Relaxed surfaces of SnS2 (P42/nmc)

Miller indices refer to the conventional cell with roughly a = 3.8 Å, c = 11.0 Å. A slab's termination, or an adsorbate's site, needn't be the most stable one. Unless it was free, the lattice is the bulk crystal's, which may come from another functional.

A (001) slab (4 S and 2 Sn atoms), relaxed in r2SCAN+rVV10:
6
Lattice="3.732 0 0 0 3.732 0 0 0 22.6264" pbc="T T F"
S 1.866 0 7.002
Sn 0 0 8.531
S 0 1.866 10.058
S 1.866 0 12.569
Sn 1.866 1.866 14.096
S 0 1.866 15.625

A (001) slab (8 S and 4 Sn atoms), relaxed in r2SCAN+rVV10 with the first 6 atoms held:
12
Lattice="3.732 0 0 0 3.732 0 0 0 33.3001" pbc="T T F"
S 1.866 0 12.477
Sn 1.866 1.866 13.982
S 0 1.866 15.486
S 1.866 0 17.814
Sn 0 0 19.318
S 0 1.866 20.823
S 1.866 0 6.931
Sn 0 0 8.459
S 0 1.866 9.987
S 1.866 0 23.313
Sn 1.866 1.866 24.841
S 0 1.866 26.369
